Relaxed crystal structures

Ti4ON (P2/m), relaxed in r2SCAN:
{"group": "P2/m", "cell": {"a": 5.11, "b": 2.984, "c": 4.792, "beta": 89.48}, "sites": [["N", "1a", 0, 0, 0], ["O", "1h", 0.5, 0.5, 0.5], ["Ti", "2m", 0.3198, 0, 0.2585], ["Ti", "2n", 0.8289, 0.5, 0.234]]}
